Relaxed structures from a DFT study of P on Si's site next to interstitial H in SiGe (F-43m)

They can include metastable forms and reference structures, such as a clean host or a free molecule. Learned potentials proposed many of the starting structures, and made any amorphous part.

A periodic cell (Ge128HPSi127), relaxed in HSE06:
257
Lattice="-11.1025 11.1025 11.1025 11.1025 -11.1025 11.1025 11.1025 11.1025 -11.1025" pbc="T T T"
Si 9.715 9.714 -9.714
Ge 8.33 8.324 -8.326
Si 9.719 6.94 -6.935
Si 6.941 9.713 -6.94
Ge 5.553 8.327 -5.552
Ge 5.551 13.878 -5.551
Ge 8.33 5.553 -5.549
Ge 11.103 8.328 -5.547
Ge 8.326 11.101 -5.549
Si 4.163 4.163 -4.163
Si 9.719 4.166 -4.162
Si 6.939 6.939 -4.163
Si 12.493 6.934 -4.168
Si 9.715 9.715 -4.161
Si 6.937 12.49 -4.161
Si 4.166 15.269 -4.163
Ge 2.776 2.775 -2.776
Ge 8.33 2.776 -2.778
Ge 13.88 2.778 -2.777
Ge 16.652 5.55 -2.777
Ge 5.553 5.55 -2.775
Ge 11.103 5.555 -2.774
Ge 8.326 8.328 -2.774
Ge 13.875 8.324 -2.778
Ge 5.548 11.1 -2.772
Ge 8.324 13.878 -2.772
Ge 2.775 19.427 -2.772
Si 4.164 1.387 -1.388
Si 9.715 1.388 -1.388
Si 15.265 1.388 -1.389
Si 1.387 4.162 -1.388
Si 6.941 4.162 -1.389
Si 12.49 4.163 -1.389
Si 18.039 4.161 -1.39
Si 4.162 6.937 -1.39
Si 9.715 6.941 -1.387
Si 15.263 6.937 -1.39
Si 6.94 9.717 -1.385
Si 4.183 12.522 -1.384
Si 1.419 15.286 -1.384
Ge 2.833 11.045 -0.057
Ge 2.776 -0.001 0
Ge 8.328 0.001 0
Ge 13.879 0 0
Ge 19.43 0 0.001
Ge 5.552 2.775 0
Ge 11.102 2.777 0
Ge 16.652 2.774 0
Ge 2.777 5.549 -0.001
Ge 8.326 5.553 -0.001
Ge 13.876 5.55 0
Ge 5.548 8.33 -0.002
Ge 11.102 8.328 0.001
Ge 8.326 11.106 0.004
Ge 5.552 13.903 0.023
Ge 2.8 16.654 0.023
Ge 0.003 19.429 0.004
H 0.208 11.311 0.209
P 1.072 12.174 1.072
Si 4.163 -1.389 1.388
Si 9.713 -1.389 1.389
Si 15.267 -1.389 1.388
Si 1.385 1.387 1.386
Si 6.939 1.387 1.388
Si 12.488 1.386 1.387
Si 18.041 1.387 1.388
Si -1.389 4.162 1.388
Si 4.164 4.162 1.388
Si 9.714 4.164 1.388
Si 15.261 4.159 1.387
Si 1.386 6.934 1.387
Si 6.937 6.941 1.388
Si 12.49 6.939 1.388
Si 4.183 9.718 1.42
Si 9.714 9.716 1.389
Si 6.937 12.492 1.39
Si 4.128 15.231 1.433
Si -1.385 15.286 1.42
Si 1.389 18.04 1.39
Ge 2.651 13.754 2.652
Ge 2.778 -2.778 2.778
Ge 13.878 -2.776 2.775
Ge 0 -0.001 2.777
Ge 5.55 -0.001 2.775
Ge 11.101 -0.001 2.775
Ge 16.655 -0.001 2.775
Ge -2.776 2.775 2.777
Ge 2.772 2.775 2.773
Ge 8.326 2.776 2.775
Ge 13.875 2.772 2.776
Ge -0.002 5.549 2.777
Ge 16.645 5.543 2.777
Ge 5.551 5.551 2.776
Ge 11.101 5.552 2.775
Ge 2.775 8.321 2.776
Ge 8.324 8.33 2.776
Ge -0.058 11.045 2.833
Ge 5.552 11.125 2.801
Ge 5.541 16.644 2.772
Ge 0.022 16.654 2.801
Si 4.128 12.535 4.129
Si 1.432 15.231 4.129
Si 15.266 -4.163 4.163
Si 1.387 -1.389 4.164
Si 6.937 -1.39 4.161
Si 12.489 -1.389 4.163
Si -1.389 1.387 4.165
Si 4.158 1.387 4.159
Si 9.713 1.387 4.163
Si 15.266 1.387 4.163
Si -4.164 4.163 4.164
Si 1.387 4.162 4.165
Si 6.939 4.164 4.163
Si 12.489 4.164 4.163
Si -1.391 6.937 4.163
Si 4.166 6.939 4.167
Si 9.713 6.941 4.162
Si 1.419 9.718 4.184
Si 6.94 9.719 4.167
Si -1.385 12.522 4.184
Si -4.164 15.269 4.167
Si 6.933 15.267 4.165
Si 4.164 18.036 4.165
Ge 11.101 -2.779 5.547
Ge 8.323 -0.001 5.547
Ge 13.879 -0.001 5.549
Ge 5.543 2.777 5.544
Ge 11.101 2.777 5.549
Ge -0.003 8.33 5.549
Ge -2.772 11.1 5.549
Ge 5.541 13.874 5.542
Ge 2.771 16.644 5.542
Ge 5.55 -2.777 5.55
Ge 2.774 -0.001 5.551
Ge -0.001 2.775 5.553
Ge -2.776 5.55 5.554
Ge 2.775 5.551 5.551
Ge 8.327 5.553 5.551
Ge 13.877 5.551 5.552
Ge -5.553 8.327 5.554
Ge 5.552 8.33 5.553
Ge 11.101 8.326 5.553
Ge 2.8 11.125 5.552
Ge 8.328 11.103 5.555
Ge -5.551 13.878 5.551
Ge 0.022 13.903 5.552
Si 6.938 -4.164 6.939
Si 12.487 -4.176 6.927
Si 4.161 -1.39 6.937
Si 9.712 -1.39 6.933
Si 15.264 -1.39 6.938
Si 1.387 1.387 6.94
Si 6.926 1.385 6.927
Si 12.489 1.387 6.934
Si -1.39 4.162 6.942
Si 4.163 4.164 6.94
Si 9.712 4.162 6.938
Si -4.164 6.939 6.94
Si 1.387 6.941 6.937
Si 6.939 6.939 6.94
Si 12.49 6.937 6.941
Si -6.941 9.713 6.942
Si -1.386 9.717 6.941
Si 4.166 9.719 6.94
Si 9.715 9.715 6.941
Si -4.162 12.49 6.937
Si 1.389 12.492 6.938
Si 6.933 12.493 6.934
Si 4.164 15.267 6.934
Ge 11.101 -5.556 8.324
Ge 8.326 -2.776 8.327
Ge 13.877 -2.795 8.308
Ge -0.001 0.001 8.329
Ge 5.546 -0.001 8.324
Ge 11.101 -0.001 8.317
Ge 2.774 2.776 8.327
Ge 8.307 2.775 8.308
Ge 13.877 2.775 8.322
Ge 11.1 5.548 8.331
Ge -5.55 5.553 8.33
Ge -0.002 5.553 8.326
Ge 5.55 5.553 8.328
Ge -2.775 8.328 8.327
Ge 2.775 8.33 8.325
Ge 8.327 8.326 8.328
Ge -5.55 11.101 8.326
Ge 0.003 11.106 8.327
Ge 5.554 11.103 8.328
Ge 8.323 13.875 8.324
Si 9.713 -9.714 9.714
Si 9.712 -4.17 9.713
Si 1.388 -1.389 9.714
Si 6.932 -1.39 9.713
Si 12.484 -1.414 9.689
Si -1.389 1.388 9.716
Si 4.162 1.387 9.714
Si 9.688 1.382 9.689
Si -4.163 4.167 9.72
Si 1.387 4.164 9.714
Si 6.937 4.162 9.713
Si -6.936 6.94 9.72
Si -1.387 6.941 9.716
Si 4.161 6.941 9.714
Si 9.717 6.941 9.718
Si -9.715 9.714 9.716
Si -4.162 9.715 9.716
Si 1.388 9.716 9.715
Si 6.94 9.715 9.716
Ge 11.044 2.833 11.045
Ge 11.101 -8.328 11.102
Ge 8.323 -5.556 11.102
Ge 5.546 -2.779 11.102
Ge 11.101 -2.786 11.102
Ge 2.774 -0.001 11.102
Ge 8.317 -0.001 11.102
Ge -0.001 2.777 11.103
Ge 5.549 2.777 11.102
Ge 8.33 5.548 11.1
Ge -2.775 5.555 11.104
Ge 2.775 5.552 11.102
Ge -5.548 8.328 11.104
Ge 0 8.328 11.103
Ge 5.553 8.326 11.102
Si 6.926 -4.176 12.488
Si 4.162 -1.389 12.49
Si 9.688 -1.414 12.485
Si 1.386 1.386 12.489
Si 6.933 1.387 12.49
Si -1.39 4.163 12.491
Si 4.162 4.164 12.49
Si -4.169 6.934 12.493
Si 1.387 6.939 12.49
Si 6.941 6.937 12.491
Ge 2.774 -2.776 13.879
Ge 8.307 -2.795 13.878
Ge -0.001 0 13.88
Ge 5.549 -0.001 13.88
Ge -2.778 2.778 13.881
Ge 2.775 2.772 13.875
Ge 8.321 2.775 13.878
Ge -0.001 5.55 13.877
Ge 5.551 5.551 13.878
Ge -2.779 8.324 13.876
Si 4.163 -4.163 15.267
Si 1.387 -1.389 15.267
Si 6.937 -1.39 15.265
Si -1.39 1.388 15.266
Si 4.162 1.387 15.267
Si 1.387 4.159 15.262
Si -1.391 6.937 15.264
Ge 2.776 5.543 16.646
Ge 2.775 -0.001 16.655
Ge -0.001 2.774 16.653
Ge -2.778 5.55 16.653
Si 1.387 1.387 18.042
Si -1.391 4.161 18.04
Ge 0 0 19.431

A periodic cell (Ge128HPSi127), relaxed in DD-r2SCAN (7.7% exact exchange):
257
Lattice="-11.0769 11.0769 11.0769 11.0769 -11.0769 11.0769 11.0769 11.0769 -11.0769" pbc="T T T"
Si 9.693 9.692 -9.691
Ge 8.311 8.306 -8.307
Si 9.696 6.924 -6.919
Si 6.925 9.691 -6.924
Ge 8.31 5.54 -5.536
Ge 5.541 8.308 -5.539
Ge 11.078 8.309 -5.534
Ge 8.307 11.076 -5.537
Ge 5.538 13.846 -5.538
Si 4.154 4.154 -4.153
Si 9.696 4.157 -4.152
Si 6.923 6.924 -4.153
Si 12.464 6.918 -4.158
Si 9.693 9.693 -4.152
Si 6.921 12.462 -4.152
Si 4.156 15.234 -4.153
Ge 2.769 2.769 -2.769
Ge 8.311 2.769 -2.771
Ge 13.848 2.772 -2.77
Ge 5.541 5.537 -2.768
Ge 11.078 5.542 -2.767
Ge 16.614 5.537 -2.77
Ge 8.307 8.309 -2.768
Ge 13.843 8.305 -2.771
Ge 5.536 11.075 -2.766
Ge 8.305 13.846 -2.765
Ge 2.769 19.382 -2.765
Si 4.154 1.384 -1.385
Si 9.693 1.385 -1.384
Si 15.23 1.385 -1.385
Si 1.384 4.153 -1.385
Si 6.925 4.152 -1.385
Si 12.461 4.154 -1.385
Si 17.998 4.152 -1.387
Si 4.153 6.921 -1.387
Si 9.693 6.925 -1.383
Si 15.228 6.921 -1.387
Si 6.925 9.695 -1.382
Si 4.174 12.492 -1.381
Si 1.414 15.252 -1.381
Ge 2.828 11.019 -0.057
Ge 2.77 0 0.001
Ge 8.309 0.001 0
Ge 13.847 0 0
Ge 19.386 0 0.001
Ge 5.539 2.769 0
Ge 11.077 2.77 0
Ge 16.614 2.768 0
Ge 2.77 5.537 -0.001
Ge 8.307 5.54 -0.001
Ge 13.845 5.538 0
Ge -0.001 8.299 0
Ge 5.536 8.311 -0.002
Ge 11.076 8.309 0.001
Ge 8.307 11.08 0.004
Ge 5.54 13.869 0.022
Ge 2.792 16.617 0.022
Ge 0.003 19.385 0.004
H 0.219 11.297 0.22
P 1.078 12.156 1.079
Si 4.154 -1.386 1.385
Si 9.691 -1.386 1.386
Si 15.231 -1.385 1.385
Si 1.382 1.384 1.383
Si 6.923 1.384 1.385
Si 12.459 1.383 1.384
Si 18 1.385 1.385
Si 15.226 4.149 1.384
Si -1.386 4.153 1.385
Si 4.154 4.153 1.385
Si 9.692 4.155 1.385
Si 1.383 6.918 1.384
Si 6.921 6.925 1.385
Si 12.461 6.923 1.385
Si 4.174 9.695 1.415
Si 9.692 9.693 1.385
Si 6.922 12.464 1.387
Si 4.12 15.198 1.426
Si -1.382 15.252 1.415
Si 1.386 17.999 1.387
Ge 2.654 13.731 2.655
Ge 2.771 -2.77 2.772
Ge 13.846 -2.769 2.769
Ge 0 -0.001 2.771
Ge 5.537 0 2.769
Ge 11.075 -0.001 2.769
Ge 16.616 0 2.769
Ge -2.77 2.769 2.77
Ge 2.766 2.769 2.767
Ge 8.307 2.77 2.769
Ge 13.843 2.766 2.77
Ge -0.002 5.537 2.771
Ge 5.538 5.539 2.769
Ge 11.076 5.54 2.769
Ge 16.607 5.531 2.771
Ge 2.769 8.304 2.77
Ge 8.305 8.311 2.77
Ge -0.058 11.019 2.829
Ge 5.54 11.098 2.793
Ge 0.021 16.617 2.793
Ge 5.529 16.606 2.766
Si 4.149 1.384 4.15
Si 4.12 12.503 4.121
Si 1.425 15.198 4.121
Si 15.231 -4.154 4.154
Si 1.384 -1.386 4.154
Si 6.921 -1.387 4.152
Si 12.461 -1.385 4.153
Si -1.385 1.384 4.155
Si 9.691 1.384 4.153
Si 15.231 1.384 4.153
Si -4.154 4.154 4.155
Si 1.384 4.153 4.155
Si 6.923 4.154 4.154
Si 12.461 4.155 4.153
Si -1.387 6.921 4.154
Si 4.156 6.923 4.157
Si 9.691 6.925 4.153
Si 1.414 9.695 4.175
Si 6.924 9.697 4.158
Si -1.382 12.492 4.175
Si -4.154 15.234 4.157
Si 6.918 15.232 4.156
Si 4.155 17.995 4.156
Ge 8.306 -5.539 5.538
Ge 5.537 -2.771 5.538
Ge 11.075 -2.772 5.535
Ge 2.768 0 5.538
Ge 8.304 -0.001 5.535
Ge 13.847 -0.001 5.537
Ge -0.001 2.769 5.54
Ge 5.53 2.771 5.531
Ge 11.075 2.771 5.537
Ge -2.769 5.537 5.542
Ge 2.768 5.539 5.539
Ge 8.308 5.541 5.538
Ge 13.845 5.538 5.539
Ge -5.54 8.308 5.542
Ge -0.003 8.311 5.537
Ge 5.54 8.311 5.54
Ge 11.075 8.307 5.54
Ge -2.767 11.075 5.537
Ge 2.792 11.098 5.541
Ge 8.309 11.078 5.543
Ge -5.538 13.846 5.539
Ge 5.529 13.842 5.53
Ge 0.021 13.87 5.541
Ge 2.765 16.606 5.53
Si 6.923 -4.154 6.923
Si 12.459 -4.167 6.911
Si 4.151 -1.387 6.922
Si 9.69 -1.386 6.918
Si 15.23 -1.387 6.921
Si 1.384 1.384 6.924
Si 6.91 1.382 6.911
Si 12.46 1.384 6.919
Si -1.386 4.152 6.926
Si 4.153 4.154 6.924
Si 9.689 4.153 6.921
Si -4.154 6.924 6.924
Si 1.384 6.925 6.922
Si 6.923 6.924 6.924
Si 12.461 6.922 6.925
Si -6.925 9.691 6.926
Si -1.383 9.695 6.925
Si 4.157 9.697 6.925
Si 9.693 9.693 6.925
Si -4.153 12.462 6.922
Si 1.386 12.464 6.923
Si 6.918 12.464 6.919
Si 4.155 15.232 6.918
Ge 11.075 -5.542 8.305
Ge 8.307 -2.769 8.308
Ge 13.847 -2.789 8.288
Ge 0 0.001 8.31
Ge 5.534 -0.001 8.305
Ge 11.076 -0.001 8.299
Ge 2.768 2.77 8.308
Ge 8.287 2.77 8.288
Ge 13.846 2.769 8.304
Ge -5.537 5.54 8.311
Ge -0.001 5.54 8.308
Ge 5.537 5.541 8.308
Ge 11.074 5.536 8.311
Ge -2.769 8.309 8.308
Ge 2.769 8.311 8.306
Ge 8.308 8.308 8.309
Ge -5.537 11.076 8.308
Ge 0.003 11.08 8.308
Ge 5.542 11.078 8.31
Ge 8.305 13.844 8.305
Si 9.691 -9.692 9.691
Si 9.69 -4.159 9.691
Si 1.385 -1.386 9.691
Si 6.917 -1.386 9.691
Si 12.458 -1.412 9.665
Si -1.385 1.385 9.694
Si 4.152 1.384 9.692
Si 9.664 1.381 9.665
Si -4.153 4.157 9.697
Si 1.384 4.155 9.692
Si 6.921 4.153 9.69
Si -6.92 6.924 9.697
Si -1.384 6.925 9.693
Si 4.152 6.925 9.692
Si 9.694 6.925 9.695
Si -9.692 9.692 9.694
Si -4.152 9.693 9.693
Si 1.385 9.693 9.693
Si 6.924 9.693 9.694
Ge 11.019 2.829 11.02
Ge 11.075 -8.308 11.076
Ge 8.304 -5.542 11.076
Ge 5.534 -2.772 11.076
Ge 2.768 -0.001 11.076
Ge 8.298 -0.001 11.077
Ge -0.001 2.77 11.078
Ge 5.536 2.771 11.076
Ge -2.768 5.542 11.079
Ge 2.768 5.54 11.077
Ge 8.31 5.536 11.075
Ge -5.535 8.309 11.079
Ge 0.001 8.309 11.077
Ge 5.54 8.307 11.076
Si 6.91 -4.167 12.46
Si 4.152 -1.385 12.462
Si 9.665 -1.412 12.459
Si 1.384 1.383 12.46
Si 6.918 1.384 12.461
Si -1.386 4.154 12.462
Si 4.153 4.155 12.462
Si -4.159 6.918 12.465
Si 1.384 6.923 12.462
Si 6.924 6.922 12.462
Ge 2.768 -2.769 13.847
Ge 8.288 -2.789 13.848
Ge -0.001 0 13.848
Ge 5.536 -0.001 13.848
Ge -2.771 2.772 13.849
Ge 2.769 2.766 13.844
Ge 8.303 2.769 13.847
Ge -0.001 5.538 13.845
Ge 5.539 5.538 13.846
Ge -2.772 8.305 13.844
Si 4.153 -4.154 15.232
Si 1.384 -1.385 15.232
Si 6.921 -1.387 15.231
Si -1.386 1.385 15.231
Si 4.153 1.384 15.232
Si 1.384 4.149 15.226
Si -1.387 6.921 15.229
Ge 2.768 0 16.617
Ge -0.001 2.768 16.615
Ge 2.77 5.531 16.608
Si 1.384 1.385 18.001
Si -1.387 4.152 17.999
Ge 0 0 19.387

A periodic cell (Ge128HPSi127), relaxed in r2SCAN:
257
Lattice="-11.0934 11.0934 11.0934 11.0934 -11.0934 11.0934 11.0934 11.0934 -11.0934" pbc="T T T"
Si 9.707 9.707 -9.706
Ge 8.323 8.318 -8.319
Si 9.71 6.935 -6.929
Si 6.935 9.706 -6.934
Ge 8.322 5.548 -5.544
Ge 5.548 8.321 -5.547
Ge 11.094 8.322 -5.542
Ge 8.319 11.092 -5.545
Ge 5.545 13.867 -5.546
Si 4.159 4.16 -4.159
Si 9.71 4.164 -4.158
Si 6.933 6.934 -4.159
Si 12.482 6.929 -4.164
Si 9.706 9.708 -4.158
Si 6.931 12.48 -4.158
Si 4.162 15.256 -4.159
Ge 2.773 2.773 -2.773
Ge 8.323 2.773 -2.775
Ge 13.868 2.776 -2.774
Ge 5.548 5.546 -2.772
Ge 16.638 5.546 -2.775
Ge 11.094 5.55 -2.771
Ge 8.319 8.321 -2.772
Ge 13.863 8.318 -2.775
Ge 5.544 11.091 -2.77
Ge 8.317 13.867 -2.769
Ge 2.772 19.411 -2.769
Si 4.16 1.387 -1.386
Si 9.707 1.387 -1.386
Si 15.252 1.387 -1.387
Si 1.385 4.159 -1.387
Si 6.935 4.158 -1.387
Si 12.479 4.16 -1.387
Si 18.024 4.158 -1.388
Si 4.158 6.931 -1.389
Si 9.707 6.935 -1.385
Si 15.25 6.931 -1.389
Si 6.934 9.709 -1.384
Si 4.181 12.51 -1.383
Si 1.415 15.275 -1.383
Ge 2.833 11.035 -0.058
Ge 2.773 0 0.001
Ge 8.321 0.001 0.001
Ge 13.867 0 0
Ge 19.414 0 0.002
Ge 5.547 2.773 0
Ge 11.093 2.775 0
Ge 16.638 2.772 0
Ge 2.774 5.545 -0.001
Ge 8.319 5.548 0
Ge 13.865 5.546 0
Ge 5.544 8.322 -0.002
Ge 11.092 8.322 0.002
Ge 8.319 11.097 0.004
Ge 5.548 13.89 0.022
Ge 2.795 16.642 0.022
Ge 0.002 19.414 0.004
H 0.222 11.316 0.223
P 1.083 12.178 1.085
Si 4.159 -1.388 1.387
Si 9.704 -1.388 1.388
Si 15.253 -1.387 1.387
Si 1.384 1.386 1.386
Si 6.932 1.386 1.387
Si 12.477 1.385 1.387
Si 18.026 1.387 1.387
Si -1.389 4.159 1.387
Si 4.16 4.159 1.387
Si 9.705 4.161 1.387
Si 15.248 4.156 1.387
Si 1.385 6.929 1.386
Si 6.931 6.935 1.387
Si 12.479 6.934 1.387
Si 4.181 9.709 1.417
Si 9.706 9.708 1.388
Si 6.932 12.482 1.389
Si 4.126 15.22 1.427
Si -1.385 15.275 1.417
Si 1.388 18.026 1.389
Ge 2.658 13.753 2.66
Ge 2.775 -2.775 2.776
Ge 13.866 -2.773 2.773
Ge -0.001 0 2.775
Ge 5.545 0 2.773
Ge 11.091 -0.001 2.773
Ge 16.64 0 2.774
Ge -2.775 2.773 2.775
Ge 2.769 2.773 2.771
Ge 8.319 2.774 2.773
Ge 13.863 2.771 2.774
Ge -0.002 5.545 2.775
Ge 5.545 5.547 2.774
Ge 11.092 5.548 2.774
Ge 16.631 5.539 2.775
Ge 2.772 8.316 2.774
Ge 8.317 8.324 2.774
Ge -0.059 11.035 2.835
Ge 5.548 11.114 2.797
Ge 0.02 16.642 2.797
Ge 5.536 16.631 2.77
Si 4.126 12.52 4.128
Si 1.425 15.22 4.128
Si 15.253 -4.16 4.16
Si 1.386 -1.388 4.161
Si 6.93 -1.389 4.158
Si 12.479 -1.388 4.16
Si -1.388 1.387 4.162
Si 4.154 1.386 4.156
Si 9.705 1.386 4.16
Si 15.253 1.386 4.16
Si -4.161 4.16 4.161
Si 1.385 4.159 4.161
Si 6.932 4.161 4.16
Si 12.479 4.161 4.16
Si -1.39 6.931 4.16
Si 4.162 6.934 4.163
Si 9.705 6.936 4.159
Si 1.416 9.709 4.182
Si 6.934 9.711 4.164
Si -1.385 12.51 4.182
Si -4.161 15.256 4.163
Si 6.927 15.255 4.162
Si 4.16 18.021 4.162
Ge 8.317 -5.548 5.546
Ge 5.544 -2.775 5.546
Ge 11.091 -2.776 5.543
Ge 2.771 0 5.547
Ge 8.316 -0.001 5.543
Ge 13.867 -0.001 5.545
Ge -0.002 2.773 5.549
Ge 5.538 2.775 5.54
Ge 11.091 2.775 5.545
Ge -2.774 5.546 5.55
Ge 2.772 5.547 5.547
Ge 8.319 5.549 5.546
Ge 13.865 5.547 5.548
Ge -5.549 8.32 5.55
Ge -0.004 8.322 5.546
Ge 5.547 8.323 5.549
Ge 11.091 8.32 5.549
Ge -2.772 11.091 5.546
Ge 2.795 11.114 5.549
Ge -5.547 13.866 5.547
Ge 0.02 13.89 5.549
Ge 5.536 13.863 5.538
Ge 2.768 16.631 5.538
Ge 8.32 11.095 5.551
Si 6.932 -4.16 6.934
Si 12.477 -4.173 6.921
Si 4.157 -1.389 6.932
Si 9.704 -1.389 6.928
Si 15.252 -1.389 6.932
Si 1.386 1.386 6.934
Si 6.92 1.385 6.921
Si 12.478 1.386 6.929
Si -1.389 4.159 6.936
Si 4.159 4.161 6.934
Si 9.703 4.16 6.932
Si -4.161 6.934 6.935
Si 1.386 6.935 6.933
Si 6.933 6.934 6.934
Si 12.479 6.932 6.935
Si -6.936 9.706 6.936
Si -1.385 9.709 6.936
Si 4.163 9.711 6.935
Si 9.707 9.708 6.936
Si -4.16 12.48 6.933
Si 1.388 12.482 6.933
Si 6.928 12.483 6.929
Si 4.16 15.255 6.929
Ge 11.091 -5.551 8.317
Ge 8.319 -2.773 8.32
Ge 13.867 -2.793 8.301
Ge -0.001 0.001 8.322
Ge 5.541 -0.001 8.317
Ge 11.091 -0.001 8.311
Ge 2.772 2.774 8.32
Ge 8.299 2.775 8.301
Ge 13.866 2.773 8.317
Ge -5.546 5.548 8.324
Ge -0.002 5.548 8.32
Ge 5.544 5.549 8.321
Ge 11.09 5.545 8.323
Ge -2.774 8.321 8.321
Ge 2.772 8.324 8.319
Ge 8.32 8.32 8.321
Ge -5.546 11.092 8.32
Ge 0.002 11.097 8.321
Ge 5.549 11.095 8.322
Ge 8.316 13.865 8.318
Si 9.704 -9.706 9.706
Si 9.704 -4.166 9.705
Si 1.386 -1.388 9.706
Si 6.926 -1.389 9.705
Si 12.475 -1.414 9.68
Si -1.388 1.387 9.708
Si 4.158 1.386 9.706
Si 9.678 1.383 9.68
Si -4.16 4.164 9.712
Si 1.385 4.161 9.707
Si 6.93 4.16 9.705
Si -6.931 6.935 9.712
Si -1.387 6.935 9.708
Si 4.157 6.936 9.706
Si 9.708 6.936 9.71
Si -9.707 9.707 9.708
Si -4.159 9.708 9.708
Si 1.386 9.708 9.707
Si 6.934 9.708 9.708
Ge 11.034 2.834 11.036
Ge 11.091 -8.32 11.093
Ge 8.316 -5.551 11.093
Ge 5.541 -2.776 11.093
Ge 11.091 -2.782 11.093
Ge 2.772 -0.001 11.093
Ge 8.31 -0.001 11.093
Ge -0.002 2.775 11.094
Ge 5.544 2.775 11.093
Ge 2.772 5.548 11.094
Ge 8.321 5.545 11.091
Ge -2.773 5.551 11.095
Ge -5.544 8.322 11.095
Ge 0 8.322 11.094
Ge 5.547 8.32 11.093
Si 6.92 -4.173 12.478
Si 4.158 -1.388 12.48
Si 9.679 -1.414 12.477
Si 1.385 1.385 12.479
Si 6.927 1.386 12.48
Si -1.389 4.16 12.481
Si 4.158 4.161 12.48
Si -4.166 6.929 12.483
Si 1.385 6.934 12.481
Si 6.934 6.932 12.481
Ge 2.772 -2.773 13.868
Ge 8.3 -2.793 13.868
Ge -0.002 0 13.869
Ge 5.544 -0.001 13.869
Ge -2.776 2.776 13.87
Ge 2.772 2.771 13.864
Ge 8.315 2.773 13.867
Ge -0.001 5.546 13.866
Ge 5.546 5.547 13.867
Ge -2.777 8.318 13.865
Si 1.385 4.155 15.249
Si 4.159 -4.16 15.255
Si 1.385 -1.387 15.255
Si 6.93 -1.389 15.253
Si -1.389 1.387 15.254
Si 4.158 1.386 15.255
Si -1.39 6.932 15.252
Ge 2.772 0 16.642
Ge -0.001 2.772 16.64
Ge 2.774 5.539 16.633
Si 1.385 1.387 18.028
Si -1.39 4.158 18.025
Ge 0 0 19.416
